Relaxed structures from a DFT study of these cases:
- an O vacancy near the interface of amorphous HfO2 on amorphous In2O3
- an O vacancy with added F near the interface of amorphous HfO2 on amorphous In2O3

They can include metastable forms and reference structures, such as a clean host or a free molecule. Learned potentials proposed many of the starting structures, and made any amorphous part.

A periodic cell (FHf40In52O157, charge +1), relaxed in r2SCAN:
250
Lattice="11 0 0 0 11 0 0 0 26.2338" pbc="T T T"
O 10.89 9.494 0.009
Hf 7.723 8.143 0.226
Hf 5.542 5.508 0.324
O 9.531 7.171 0.291
O 5.841 9.479 0.255
O 10.989 4.575 0.39
O 3.862 6.481 0.537
In 9.843 0.236 0.645
O 1.064 0.844 0.563
In 1.786 5.713 0.62
O 7.735 0.87 0.746
O 2.716 3.694 0.992
O 2.794 9.689 1.115
In 5.727 0.357 1.387
In 0.756 2.917 1.402
In 4.322 8.313 1.44
O 3.777 1.286 1.587
O 6.474 7.214 1.652
O 8.651 9.351 1.681
O 9.896 2.003 1.888
In 10.7 8.343 1.912
In 7.919 2.876 2.04
O 5.56 4.628 2.099
O 1.492 7.281 2.099
In 2.115 0.165 2.447
O 6.087 2.036 2.636
In 4.172 3.086 2.692
O 0.983 4.783 2.882
O 8.227 4.729 3.049
O 0.174 10.216 3.055
O 5.599 10.174 3.218
O 1.359 1.974 3.284
In 7.461 9.183 3.343
O 4.232 7.516 3.42
In 6.468 5.951 3.458
In 10.125 5.372 3.619
In 2.337 6.466 3.805
O 10.007 7.495 3.774
In 10.277 1.454 3.912
O 8.231 1.994 4.091
O 3.475 4.527 4.169
O 7.13 7.583 4.519
O 2.644 10.569 4.496
In 6.306 0.959 4.565
O 4.319 2.006 4.645
In 1.55 3.63 4.648
O 10.406 3.448 4.772
In 4.196 9.062 4.87
In 0.743 9.598 5.024
O 7.836 10.432 4.959
O 2.196 8.07 5.305
O 6.37 5.013 5.419
In 8.251 3.596 5.485
O 1.236 5.612 5.556
O 10.678 0.483 5.688
O 9.176 5.508 5.661
In 8.909 7.536 5.692
In 4.754 3.719 5.817
In 3.157 0.886 6.124
O 6.655 2.388 6.222
O 5.05 10.693 6.179
O 1.799 2.577 6.426
O 10.317 8.922 6.486
O 4.563 7.917 6.665
In 8.941 10.595 6.664
In 10.709 4.943 6.981
In 2.567 6.754 7.009
In 5.965 6.339 7.143
O 4.12 5.205 7.229
O 7.502 7.898 7.216
O 9.584 3.12 7.424
In 0.29 1.614 7.518
O 4.165 2.346 7.48
O 1.846 10.919 7.598
In 5.959 1.376 7.886
In 5.675 9.338 7.889
O 1.505 5.041 8.123
O 7.361 10.776 8.109
O 9.997 6.477 8.268
O 10.074 0.135 8.389
In 2.934 3.65 8.541
In 0.308 9.3 8.544
O 7.218 5.186 8.615
O 1.651 7.722 8.622
O 4.683 10.956 9.047
In 8.194 7.187 9.116
O 5.864 7.693 9.182
O 1.46 2.206 9.34
In 8.635 3.512 9.325
In 2.631 0.391 9.578
O 6.578 2.423 9.607
In 0.597 6.079 9.676
O 9.496 8.869 9.704
O 10.376 4.384 9.998
In 8.598 10.829 9.997
O 3.982 4.328 10.167
In 5.981 4.53 10.209
O 1.236 10.073 10.376
O 9.285 1.83 10.626
In 5.557 0.877 10.887
O 6.643 10.055 10.949
In 0.333 2.91 11.068
O 7.823 7.327 11.24
In 5.628 8.058 11.234
O 3.582 1.291 11.253
O 7.782 4.304 11.308
O 0.338 7.154 11.411
O 1.625 4.769 11.54
O 3.509 7.546 11.575
In 1.82 8.644 11.732
O 5.667 5.945 11.782
In 9.582 8.277 11.838
In 3.596 5.441 12.008
O 9.022 10.327 12.073
In 8.282 2.637 12.421
O 6.68 1.299 12.552
O 0.953 1.629 12.717
In 7.6 5.846 12.815
O 10.225 3.689 12.874
In 0.172 5.531 12.932
In 3.043 2.245 13.029
F 2.811 9.973 13.036
O 4.465 3.711 13.12
In 7.176 10.343 13.212
In 10.544 0.019 13.265
O 5.668 8.842 13.265
O 0.167 9.02 13.255
O 9.443 6.78 13.433
O 9.267 1.585 13.991
O 7.27 3.72 14.198
O 1.621 3.945 14.237
O 3.95 6.057 14.202
Hf 0.15 2.663 14.588
O 6.509 6.292 14.601
O 3.64 1.151 14.684
O 0.773 6.445 14.723
O 8.759 9.287 14.687
Hf 5.361 4.374 14.816
Hf 4.836 7.952 14.867
In 2.299 10.548 14.977
O 6.95 0.373 15.144
O 0.484 0.554 15.105
Hf 10.476 8.067 15.099
Hf 2.414 5.517 15.529
Hf 7.986 2.254 15.579
O 9.729 3.638 15.65
O 1.321 8.815 15.608
O 4.067 9.732 15.765
O 3.626 3.901 15.956
O 6.338 8.465 15.999
Hf 5.017 0.661 16.155
O 5.948 2.622 16.207
O 9.281 6.498 16.261
O 3.396 7.19 16.374
Hf 8.138 10.09 16.489
O 9.163 0.865 16.572
O 0.937 2.426 16.594
Hf 7.284 6.819 16.55
O 5.798 5.354 16.736
O 10.135 9.4 16.887
Hf 9.464 4.706 17.31
Hf 0.113 0.754 17.39
O 1.739 5.046 17.378
Hf 2.233 8.457 17.394
O 8.087 3.22 17.466
O 6.288 10.721 17.481
O 3.739 1.135 17.613
Hf 2.611 3.112 17.646
O 1.638 10.43 17.715
O 7.96 8.357 17.81
Hf 6.299 3.972 18.024
O 0.652 7.455 18.107
O 7.737 5.593 18.287
O 4.451 3.42 18.545
O 10.652 4.418 18.815
Hf 9.939 8.612 18.823
O 8.527 10.392 18.8
O 1.543 1.635 18.94
O 10.125 1.545 19.033
O 3.181 9.029 19.145
Hf 6.616 9.661 19.12
Hf 2.982 0.131 19.347
O 5.888 7.812 19.338
Hf 1.245 5.798 19.396
O 2.179 3.868 19.627
O 3.17 6.287 19.561
O 9.092 7.194 19.937
O 4.994 10.643 19.936
Hf 0.289 2.892 20.14
O 6.17 4.457 20.092
O 10.557 9.895 20.227
Hf 7.18 6.393 20.256
Hf 8.977 0.588 20.427
Hf 4.144 3.63 20.526
Hf 4.065 7.683 20.498
O 7.237 1.778 20.585
O 0.547 7.403 20.637
O 3.729 1.665 20.754
O 7.24 10.213 21.044
O 0.339 4.885 21.184
O 1.978 10.721 21.194
O 9.625 2.457 21.342
O 8.478 5.106 21.296
Hf 5.668 0.74 21.548
O 5.503 6.671 21.512
Hf 0.891 9.077 21.732
Hf 7.485 3.466 21.835
Hf 9.943 6.508 21.85
O 1.139 2.436 21.986
O 3.241 4.691 21.966
O 7.829 7.561 22.013
O 2.822 8.045 22.039
O 5.411 2.819 22.154
O 9.362 0.093 22.369
O 10.044 8.503 22.635
O 4.285 10.907 22.731
Hf 2.506 1.034 22.819
Hf 8.079 9.536 22.885
Hf 1.362 4.417 23.022
O 6.488 4.775 23.179
O 0.684 6.434 23.201
Hf 10.263 1.75 23.291
Hf 6.513 6.792 23.405
O 6.812 0.305 23.495
O 8.247 2.762 23.517
Hf 4.47 4.381 23.615
O 6.183 8.822 23.634
O 0.846 0.561 23.816
O 3.022 2.802 23.807
O 1.183 9.009 23.821
O 9.242 6.262 23.908
O 10.794 3.621 23.995
O 4.596 6.417 23.994
Hf 2.647 7.289 24.018
O 2.537 5.209 24.491
Hf 5.048 10.286 24.545
Hf 10.491 7.857 24.698
O 8.596 8.992 24.8
O 3.162 0.42 24.868
O 3.543 8.902 24.916
O 9.382 1.086 25.017
Hf 7.457 1.75 25.104
In 9.416 4.7 25.299
O 6.911 6.543 25.439
O 4.995 3.883 25.516
O 5.505 1.124 25.57
O 1.29 7.346 25.608
Hf 1.798 10.084 25.556
In 3.553 2.244 25.875
O 7.864 3.565 26.175

A periodic cell (FHf40In52O157, net moment 1 μB), relaxed in r2SCAN:
250
Lattice="11 0 0 0 11 0 0 0 26.2338" pbc="T T T"
Hf 7.717 8.134 0.222
O 5.846 9.473 0.231
Hf 5.532 5.513 0.315
O 9.527 7.15 0.267
O 10.993 4.568 0.383
O 3.852 6.489 0.518
In 9.843 0.229 0.645
O 1.064 0.835 0.552
In 1.783 5.709 0.639
O 7.738 0.852 0.735
O 2.717 3.688 0.98
O 2.797 9.688 1.102
In 5.731 0.35 1.379
In 0.758 2.91 1.399
In 4.325 8.313 1.447
O 3.78 1.281 1.578
O 6.455 7.207 1.625
O 8.657 9.33 1.668
O 9.894 1.997 1.882
In 10.709 8.339 1.908
In 7.924 2.892 2.036
O 5.559 4.626 2.082
O 1.507 7.287 2.098
In 2.12 0.159 2.445
O 6.097 2.031 2.618
In 4.182 3.08 2.688
O 0.998 4.78 2.87
O 8.245 4.777 2.953
O 0.175 10.214 3.038
O 5.6 10.162 3.194
O 1.359 1.968 3.273
In 7.473 9.2 3.343
In 6.478 5.948 3.443
O 4.245 7.5 3.415
In 10.129 5.358 3.6
In 2.346 6.462 3.807
O 10.041 7.486 3.767
In 10.271 1.455 3.914
O 8.232 2.041 4.087
O 3.489 4.518 4.164
O 7.153 7.582 4.494
O 2.65 10.566 4.488
In 6.317 0.969 4.561
O 4.335 1.998 4.637
In 1.568 3.618 4.641
O 10.424 3.448 4.767
In 4.204 9.053 4.865
O 7.866 10.469 4.932
In 0.75 9.591 5.014
O 2.209 8.066 5.299
O 6.391 5.004 5.402
In 8.269 3.587 5.537
O 9.19 5.5 5.642
O 1.268 5.6 5.555
O 10.69 0.482 5.687
In 8.934 7.532 5.671
In 4.77 3.712 5.815
In 3.177 0.871 6.127
O 6.666 2.382 6.232
O 5.063 10.676 6.166
O 1.818 2.564 6.423
O 10.336 8.916 6.483
O 4.579 7.901 6.658
In 8.958 10.579 6.664
In 10.739 4.939 6.958
In 2.596 6.75 7.008
In 5.992 6.332 7.132
O 4.147 5.191 7.244
O 7.529 7.899 7.19
O 9.612 3.122 7.43
In 0.311 1.605 7.523
O 4.185 2.331 7.475
O 1.86 10.904 7.621
In 5.983 1.374 7.901
In 5.692 9.332 7.876
O 1.525 5.028 8.127
O 7.381 10.765 8.104
O 10.013 6.452 8.256
O 10.097 0.13 8.399
In 2.955 3.638 8.535
In 0.349 9.313 8.549
O 7.25 5.167 8.604
O 1.663 7.716 8.614
In 8.22 7.186 9.092
O 4.699 10.956 9.051
O 5.912 7.675 9.153
In 8.673 3.516 9.336
O 1.492 2.189 9.362
In 2.654 0.373 9.601
O 6.603 2.405 9.629
In 0.61 6.084 9.659
O 9.537 8.86 9.697
O 10.399 4.396 10.045
In 8.612 10.822 9.992
O 4.013 4.221 10.197
In 6.007 4.51 10.187
O 1.285 10.047 10.446
O 9.318 1.824 10.641
In 5.568 0.86 10.896
O 6.667 10.041 10.935
In 0.353 2.892 11.078
O 7.865 7.324 11.22
In 5.662 8.046 11.2
O 7.801 4.296 11.32
O 3.579 1.116 11.377
O 0.386 7.131 11.422
O 3.543 7.499 11.392
O 1.66 4.728 11.571
O 5.69 5.931 11.754
In 9.636 8.272 11.814
In 1.887 8.592 11.763
In 3.627 5.424 11.98
O 9.041 10.3 12.071
In 8.29 2.622 12.426
O 6.707 1.268 12.552
O 0.958 1.603 12.737
In 7.624 5.864 12.78
O 10.233 3.674 12.895
In 0.187 5.51 12.921
In 3.035 2.252 13.054
O 4.474 3.696 13.132
O 5.735 8.789 13.247
In 7.195 10.313 13.205
In 10.547 0.014 13.258
O 0.25 9.043 13.26
O 9.475 6.8 13.423
F 3.069 9.045 13.6
O 9.269 1.567 14.005
O 7.26 3.647 14.206
O 1.631 3.899 14.249
O 3.949 6.072 14.18
O 3.642 0.996 14.607
Hf 0.136 2.646 14.605
O 6.567 6.205 14.577
O 0.773 6.418 14.721
O 8.763 9.27 14.691
Hf 5.384 4.362 14.809
Hf 4.691 8.021 14.814
In 2.256 10.481 15.022
O 6.933 0.357 15.145
O 0.475 0.528 15.123
Hf 10.46 8.031 15.108
Hf 2.417 5.497 15.52
Hf 7.966 2.234 15.587
O 9.719 3.635 15.662
O 1.261 8.779 15.689
O 3.619 3.873 15.947
O 6.247 8.445 15.947
O 3.978 9.722 15.979
Hf 4.992 0.638 16.176
O 5.927 2.606 16.222
O 9.263 6.516 16.258
O 3.376 7.161 16.369
Hf 7.225 6.827 16.496
Hf 8.125 10.086 16.484
O 9.152 0.856 16.585
O 0.922 2.407 16.605
O 5.76 5.356 16.723
O 10.111 9.412 16.904
Hf 9.434 4.721 17.304
Hf 0.097 0.735 17.404
O 1.727 5.038 17.367
Hf 2.265 8.45 17.419
O 8.065 3.224 17.466
O 6.281 10.725 17.479
O 3.709 1.155 17.607
Hf 2.594 3.11 17.645
O 1.625 10.419 17.747
O 7.913 8.362 17.776
Hf 6.275 3.976 18.012
O 0.651 7.459 18.128
O 7.7 5.604 18.262
O 4.431 3.425 18.548
O 10.63 4.422 18.805
Hf 9.926 8.609 18.812
O 8.508 10.38 18.808
O 10.107 1.541 19.036
O 1.525 1.632 18.952
Hf 6.599 9.659 19.116
O 3.174 9.03 19.191
Hf 2.964 0.133 19.357
Hf 1.224 5.797 19.389
O 5.867 7.817 19.352
O 3.152 6.291 19.54
O 2.161 3.87 19.625
O 9.083 7.181 19.914
O 4.989 10.678 19.911
Hf 0.272 2.894 20.137
O 6.161 4.45 20.082
Hf 7.169 6.386 20.236
O 10.549 9.884 20.22
Hf 8.962 0.584 20.426
Hf 4.129 3.628 20.525
Hf 4.053 7.659 20.513
O 7.228 1.773 20.58
O 0.539 7.391 20.652
O 3.703 1.668 20.765
O 7.219 10.21 21.042
O 0.321 4.881 21.18
O 1.964 10.719 21.196
O 9.611 2.458 21.337
O 8.463 5.104 21.285
Hf 5.657 0.74 21.545
O 5.5 6.644 21.509
Hf 0.882 9.07 21.732
Hf 7.477 3.46 21.829
Hf 9.928 6.505 21.846
O 1.123 2.436 21.983
O 3.23 4.696 21.957
O 7.822 7.562 21.993
O 2.811 8.03 22.048
O 5.402 2.816 22.144
O 9.354 0.089 22.362
O 10.035 8.501 22.63
O 4.276 10.897 22.719
Hf 2.499 1.033 22.815
Hf 8.066 9.532 22.88
Hf 1.347 4.416 23.02
O 6.484 4.762 23.176
O 0.66 6.424 23.21
Hf 10.254 1.75 23.288
Hf 6.525 6.779 23.398
O 6.803 0.293 23.488
O 8.234 2.739 23.501
Hf 4.462 4.381 23.61
O 6.173 8.809 23.618
O 0.838 0.559 23.81
O 3.015 2.801 23.798
O 1.176 9.003 23.82
O 9.212 6.26 23.889
O 10.775 3.624 23.99
O 4.602 6.414 23.993
Hf 2.644 7.283 24.028
O 2.536 5.204 24.478
Hf 5.047 10.277 24.538
Hf 10.486 7.851 24.692
O 8.585 8.983 24.789
O 3.16 0.419 24.856
O 3.538 8.902 24.906
O 9.382 1.078 25.011
Hf 7.457 1.744 25.105
In 9.41 4.723 25.312
O 6.916 6.528 25.428
O 4.992 3.88 25.504
O 5.503 1.12 25.56
O 1.283 7.333 25.607
Hf 1.794 10.086 25.553
In 3.555 2.24 25.87
O 7.868 3.553 26.158
O 10.886 9.484 26.229

A periodic cell (FHf40In52O157, charge +1), relaxed in r2SCAN:
250
Lattice="11 0 0 0 11 0 0 0 26.2338" pbc="T T T"
O 10.889 9.5 0.009
Hf 7.724 8.147 0.222
Hf 5.561 5.503 0.326
O 9.532 7.167 0.279
O 5.843 9.48 0.257
O 10.993 4.582 0.4
O 3.877 6.476 0.529
In 9.844 0.242 0.641
O 1.068 0.846 0.566
In 1.799 5.712 0.598
O 7.737 0.878 0.748
O 2.722 3.695 0.992
O 2.796 9.691 1.115
In 5.731 0.357 1.391
In 0.763 2.921 1.409
In 4.322 8.31 1.428
O 3.783 1.287 1.59
O 6.49 7.205 1.645
O 8.661 9.352 1.675
O 9.905 2.002 1.891
In 10.716 8.34 1.903
In 7.927 2.874 2.042
O 5.57 4.625 2.101
O 1.506 7.271 2.09
In 2.123 0.165 2.45
O 6.096 2.033 2.642
In 4.183 3.084 2.697
O 0.998 4.774 2.89
O 8.235 4.721 3.066
O 0.188 10.208 3.058
O 5.613 10.175 3.224
O 1.369 1.97 3.288
In 7.479 9.19 3.34
O 4.25 7.509 3.408
In 6.472 5.956 3.457
In 10.14 5.364 3.616
In 2.351 6.457 3.796
O 10.025 7.487 3.761
In 10.288 1.448 3.917
O 8.245 1.99 4.09
O 3.49 4.524 4.174
O 7.147 7.586 4.51
O 2.661 10.568 4.502
In 6.324 0.957 4.569
O 4.333 2.005 4.65
In 1.565 3.622 4.655
O 10.42 3.442 4.777
In 4.216 9.057 4.859
In 0.765 9.591 5.024
O 7.864 10.433 4.957
O 2.219 8.061 5.292
O 6.384 5.021 5.417
In 8.265 3.603 5.473
O 1.258 5.605 5.561
O 10.704 0.479 5.694
O 9.198 5.508 5.663
In 8.933 7.537 5.673
In 4.774 3.72 5.819
In 3.181 0.879 6.132
O 6.675 2.397 6.219
O 5.074 10.691 6.175
O 1.821 2.57 6.437
O 10.345 8.912 6.483
O 4.588 7.917 6.654
In 8.973 10.582 6.665
In 10.732 4.938 6.982
In 2.592 6.748 7.001
In 5.992 6.344 7.143
O 4.147 5.203 7.244
O 7.54 7.902 7.202
O 9.616 3.113 7.432
In 0.313 1.608 7.53
O 4.192 2.343 7.477
O 1.869 10.908 7.619
In 5.99 1.382 7.885
In 5.705 9.342 7.875
O 1.531 5.031 8.126
O 7.39 10.779 8.095
O 10.027 6.461 8.277
O 10.107 0.124 8.4
In 2.955 3.639 8.538
O 7.247 5.175 8.605
O 1.668 7.713 8.605
In 0.35 9.301 8.56
O 4.707 10.967 9.039
In 8.229 7.184 9.101
O 5.907 7.684 9.15
In 8.669 3.513 9.329
O 1.498 2.187 9.363
In 2.66 0.371 9.597
O 6.607 2.41 9.612
In 0.632 6.074 9.679
O 9.536 8.867 9.699
O 10.409 4.379 10.011
In 8.616 10.825 9.994
O 4.014 4.223 10.195
In 6.007 4.514 10.191
O 1.303 10.038 10.435
O 9.311 1.825 10.631
In 5.575 0.861 10.886
O 6.678 10.049 10.911
In 0.349 2.895 11.078
O 7.865 7.326 11.218
In 5.666 8.05 11.2
O 7.806 4.302 11.306
O 3.588 1.121 11.362
O 0.38 7.145 11.421
O 3.542 7.51 11.391
O 1.652 4.758 11.542
O 5.691 5.936 11.75
In 9.631 8.28 11.822
In 1.886 8.598 11.784
In 3.626 5.434 11.983
O 9.045 10.312 12.067
In 8.291 2.632 12.422
O 6.709 1.276 12.538
O 0.961 1.612 12.732
In 7.624 5.863 12.787
O 10.233 3.686 12.878
In 0.19 5.521 12.929
In 3.04 2.251 13.048
O 4.465 3.707 13.125
O 5.736 8.809 13.23
In 7.2 10.327 13.209
In 10.533 0.016 13.287
O 0.254 9.054 13.255
O 9.471 6.807 13.423
F 3.071 9.069 13.602
O 9.272 1.587 14.001
O 7.261 3.668 14.189
O 1.622 3.928 14.233
O 3.947 6.09 14.172
O 3.646 1.011 14.605
Hf 0.139 2.664 14.603
O 6.558 6.225 14.574
O 0.774 6.439 14.719
O 8.784 9.311 14.675
Hf 5.38 4.378 14.808
Hf 4.698 8.042 14.811
In 2.262 10.502 15.045
O 6.938 0.379 15.139
O 0.48 0.549 15.123
Hf 10.462 8.048 15.116
Hf 2.418 5.518 15.52
Hf 7.97 2.256 15.586
O 9.72 3.657 15.653
O 1.263 8.795 15.69
O 3.615 3.89 15.939
O 6.272 8.473 15.922
O 3.995 9.739 15.975
Hf 4.998 0.659 16.178
O 5.93 2.628 16.214
O 9.259 6.535 16.254
O 3.382 7.184 16.362
Hf 7.225 6.846 16.498
Hf 8.125 10.103 16.483
O 9.154 0.876 16.582
O 0.922 2.43 16.601
O 5.761 5.371 16.72
O 10.106 9.42 16.9
Hf 9.437 4.739 17.303
Hf 0.098 0.76 17.409
O 1.729 5.06 17.366
Hf 2.263 8.463 17.424
O 8.068 3.243 17.462
O 6.288 10.748 17.478
O 3.711 1.176 17.603
Hf 2.594 3.131 17.646
O 1.629 10.44 17.734
O 7.909 8.382 17.777
Hf 6.277 3.996 18.014
O 0.647 7.475 18.127
O 7.702 5.623 18.262
O 4.431 3.448 18.547
O 10.63 4.441 18.806
Hf 9.923 8.628 18.816
O 8.511 10.399 18.81
O 1.524 1.653 18.949
O 10.106 1.562 19.04
Hf 6.601 9.68 19.119
O 3.17 9.053 19.19
Hf 2.965 0.154 19.356
Hf 1.223 5.816 19.392
O 5.867 7.838 19.352
O 3.151 6.312 19.537
O 2.161 3.889 19.628
O 9.08 7.202 19.92
O 4.989 10.697 19.912
Hf 0.271 2.914 20.142
O 6.161 4.469 20.084
Hf 7.169 6.405 20.238
O 10.552 9.904 20.22
Hf 8.961 0.603 20.432
Hf 4.128 3.651 20.526
Hf 4.053 7.681 20.509
O 7.228 1.793 20.589
O 0.537 7.409 20.653
O 3.707 1.689 20.763
O 7.219 10.229 21.048
O 0.32 4.898 21.186
O 1.965 10.742 21.199
O 9.61 2.477 21.345
O 8.461 5.124 21.291
Hf 5.654 0.762 21.544
O 5.498 6.665 21.508
Hf 0.881 9.091 21.729
Hf 7.477 3.481 21.836
Hf 9.928 6.523 21.849
O 1.123 2.454 21.989
O 3.228 4.714 21.966
O 7.821 7.58 22.002
O 2.812 8.055 22.045
O 5.4 2.838 22.149
O 9.355 0.107 22.368
O 10.037 8.518 22.634
O 4.279 10.918 22.728
Hf 2.496 1.05 22.82
Hf 8.069 9.549 22.885
Hf 1.349 4.433 23.025
O 6.482 4.782 23.186
O 0.669 6.445 23.212
Hf 10.254 1.768 23.293
Hf 6.512 6.8 23.397
O 6.806 0.317 23.501
O 8.236 2.77 23.517
Hf 4.462 4.395 23.614
O 6.178 8.83 23.635
O 0.838 0.58 23.821
O 3.015 2.817 23.807
O 1.178 9.025 23.82
O 9.227 6.275 23.901
O 10.782 3.639 24.001
O 4.59 6.431 23.981
Hf 2.644 7.303 24.017
O 2.529 5.222 24.499
Hf 5.047 10.298 24.541
Hf 10.489 7.867 24.692
O 8.595 9.004 24.798
O 3.159 0.43 24.866
O 3.542 8.912 24.916
O 9.377 1.101 25.019
Hf 7.453 1.763 25.107
In 9.414 4.728 25.313
O 6.91 6.551 25.43
O 4.996 3.888 25.511
O 5.504 1.13 25.576
O 1.292 7.364 25.61
Hf 1.797 10.093 25.557
In 3.555 2.249 25.875
O 7.86 3.583 26.182

A periodic cell (FHf40In52O157, charge +1), relaxed in HSE06:
250
Lattice="11 0 0 0 11 0 0 0 26.2338" pbc="T T T"
O 10.876 9.494 0.025
Hf 5.536 5.522 0.349
O 9.52 7.176 0.316
Hf 7.716 8.117 0.253
O 5.788 9.464 0.294
O 10.992 4.535 0.392
O 3.841 6.47 0.538
O 1.042 0.853 0.573
In 1.771 5.682 0.618
In 9.834 0.23 0.652
O 7.737 0.842 0.747
O 2.71 3.674 0.996
O 2.742 9.713 1.107
In 5.726 0.354 1.402
In 0.755 2.897 1.413
In 4.234 8.317 1.395
O 3.782 1.292 1.608
O 6.476 7.148 1.632
O 8.631 9.33 1.711
O 9.894 1.968 1.923
In 10.707 8.332 1.918
In 7.939 2.865 2.038
O 5.567 4.627 2.119
O 1.483 7.242 2.086
In 2.101 0.171 2.453
O 6.114 2.035 2.631
In 4.197 3.089 2.696
O 0.987 4.758 2.889
O 8.286 4.737 2.967
O 0.203 10.173 3.063
O 1.345 1.967 3.294
O 5.627 10.237 3.263
In 6.574 5.922 3.433
O 4.176 7.614 3.382
In 7.457 9.236 3.373
In 10.147 5.35 3.614
In 2.343 6.484 3.797
O 10.064 7.457 3.778
In 10.278 1.495 3.954
O 8.243 2.059 4.124
O 3.483 4.536 4.161
O 7.193 7.579 4.466
O 2.641 10.599 4.521
In 6.325 0.998 4.575
In 1.581 3.631 4.641
O 4.349 2.042 4.655
O 10.442 3.463 4.821
In 4.181 9.096 4.865
In 0.753 9.604 5.023
O 7.858 10.482 4.969
O 2.201 8.08 5.304
O 6.395 5.029 5.411
In 8.273 3.598 5.557
O 9.193 5.499 5.65
O 1.283 5.612 5.557
O 10.683 0.488 5.697
In 8.95 7.527 5.659
In 4.771 3.757 5.811
In 3.181 0.911 6.134
O 6.668 2.406 6.243
O 5.045 10.717 6.189
O 1.806 2.566 6.416
O 10.329 8.929 6.47
O 4.595 7.951 6.642
In 8.965 10.582 6.674
In 10.748 4.938 6.946
In 2.588 6.766 6.991
In 5.988 6.372 7.131
O 4.147 5.246 7.218
O 7.549 7.882 7.176
In 0.319 1.612 7.529
O 4.185 2.389 7.471
O 9.621 3.139 7.458
O 1.869 10.944 7.638
In 5.973 1.406 7.898
In 5.684 9.376 7.874
O 1.523 5.035 8.123
O 7.379 10.792 8.092
O 10.005 6.426 8.255
O 10.102 0.138 8.394
In 2.955 3.666 8.546
O 7.24 5.189 8.615
O 1.632 7.719 8.568
In 0.366 9.341 8.559
O 4.699 -0.001 9.041
In 8.231 7.201 9.072
O 5.915 7.729 9.134
O 1.498 2.213 9.366
In 8.687 3.537 9.356
In 2.663 0.41 9.61
O 6.594 2.417 9.621
In 0.598 6.093 9.642
O 9.552 8.879 9.679
In 8.611 10.827 9.994
O 10.411 4.403 10.059
O 4.025 4.279 10.168
In 6.016 4.514 10.187
O 1.346 10.035 10.417
O 9.304 1.833 10.628
In 5.58 0.86 10.891
O 6.675 10.05 10.896
In 0.364 2.916 11.093
O 7.894 7.334 11.18
In 5.67 8.055 11.186
O 7.8 4.287 11.323
O 3.603 1.163 11.359
O 0.397 7.144 11.391
O 3.55 7.518 11.415
O 1.676 4.748 11.574
O 5.707 5.953 11.723
In 9.655 8.284 11.797
In 1.888 8.596 11.768
In 3.645 5.443 11.978
O 9.049 10.299 12.063
In 8.293 2.615 12.433
O 6.736 1.236 12.52
O 0.966 1.613 12.721
In 7.65 5.89 12.732
O 10.243 3.691 12.889
In 0.205 5.521 12.912
In 3.045 2.258 13.064
O 4.457 3.721 13.116
O 5.749 8.788 13.221
O 0.257 9.061 13.227
In 7.205 10.304 13.206
In 10.543 0.017 13.271
O 9.498 6.812 13.385
F 3.065 9.141 13.57
O 9.288 1.569 13.997
O 7.235 3.54 14.187
O 1.638 3.903 14.246
O 3.986 6.099 14.184
O 3.643 1.015 14.614
Hf 0.137 2.659 14.6
O 6.687 6.09 14.557
O 0.795 6.429 14.695
O 8.774 9.271 14.68
Hf 5.413 4.349 14.798
Hf 4.633 8.076 14.802
O 6.943 0.351 15.14
O 0.48 0.547 15.111
Hf 10.463 8.026 15.102
In 2.252 10.52 15.063
Hf 2.438 5.499 15.511
Hf 7.975 2.223 15.597
O 9.71 3.626 15.662
O 1.257 8.799 15.675
O 3.634 3.882 15.94
O 6.221 8.394 15.89
O 3.978 9.745 15.966
Hf 5.002 0.653 16.183
O 5.935 2.599 16.243
O 9.277 6.512 16.255
O 3.352 7.194 16.346
Hf 7.226 6.811 16.465
Hf 8.135 10.079 16.481
O 9.165 0.841 16.588
O 0.925 2.418 16.601
O 5.765 5.349 16.697
O 10.098 9.376 16.901
Hf 9.43 4.719 17.304
Hf 0.101 0.76 17.413
O 1.744 5.046 17.357
Hf 2.235 8.456 17.424
O 8.061 3.228 17.467
O 6.284 10.705 17.463
O 3.71 1.156 17.607
Hf 2.6 3.123 17.641
O 1.617 10.43 17.736
O 7.885 8.362 17.753
Hf 6.272 3.982 18.006
O 0.637 7.457 18.131
O 7.691 5.606 18.25
O 4.432 3.427 18.554
O 10.636 4.42 18.795
Hf 9.905 8.602 18.819
O 8.506 10.365 18.815
O 1.529 1.644 18.945
O 10.112 1.533 19.049
Hf 6.596 9.657 19.114
O 3.169 9.046 19.176
Hf 2.963 0.141 19.361
Hf 1.217 5.797 19.388
O 5.861 7.825 19.372
O 3.13 6.324 19.534
O 2.164 3.877 19.622
O 9.043 7.197 19.931
O 4.993 10.678 19.918
Hf 0.273 2.895 20.142
O 6.158 4.448 20.082
O 10.538 9.877 20.226
Hf 7.153 6.384 20.252
Hf 8.967 0.569 20.441
Hf 4.131 3.62 20.53
Hf 4.036 7.68 20.511
O 7.235 1.767 20.615
O 0.501 7.389 20.648
O 3.705 1.66 20.773
O 7.221 10.204 21.052
O 0.313 4.87 21.176
O 1.956 10.716 21.203
O 8.453 5.101 21.294
O 9.628 2.429 21.35
O 5.476 6.655 21.507
Hf 5.663 0.733 21.552
Hf 0.862 9.066 21.737
Hf 7.46 3.466 21.849
Hf 9.918 6.501 21.859
O 1.132 2.434 21.986
O 3.229 4.682 21.962
O 7.807 7.539 22.036
O 2.786 8.048 22.042
O 5.399 2.814 22.145
O 9.351 0.07 22.377
O 10.02 8.483 22.647
O 4.278 10.908 22.74
Hf 2.506 1.04 22.813
Hf 8.056 9.521 22.898
Hf 1.349 4.412 23.009
O 6.458 4.774 23.18
O 0.689 6.425 23.174
Hf 10.256 1.734 23.292
Hf 6.458 6.796 23.404
O 6.799 0.291 23.51
O 8.236 2.743 23.517
Hf 4.442 4.382 23.628
O 6.154 8.825 23.635
O 0.851 0.555 23.82
O 3.023 2.798 23.812
O 1.144 8.996 23.837
O 9.277 6.228 23.936
O 10.791 3.6 23.989
O 4.552 6.423 23.982
Hf 2.603 7.284 24.022
O 2.52 5.197 24.48
Hf 5.024 10.283 24.557
Hf 10.466 7.844 24.713
O 8.568 8.963 24.808
O 3.16 0.437 24.877
O 3.497 8.914 24.922
O 9.383 1.071 25.021
Hf 7.46 1.727 25.11
In 9.433 4.655 25.296
O 6.881 6.546 25.424
O 4.991 3.892 25.525
Hf 1.764 10.122 25.538
O 5.505 1.111 25.589
O 1.251 7.294 25.605
In 3.569 2.247 25.886
O 7.894 3.529 26.177
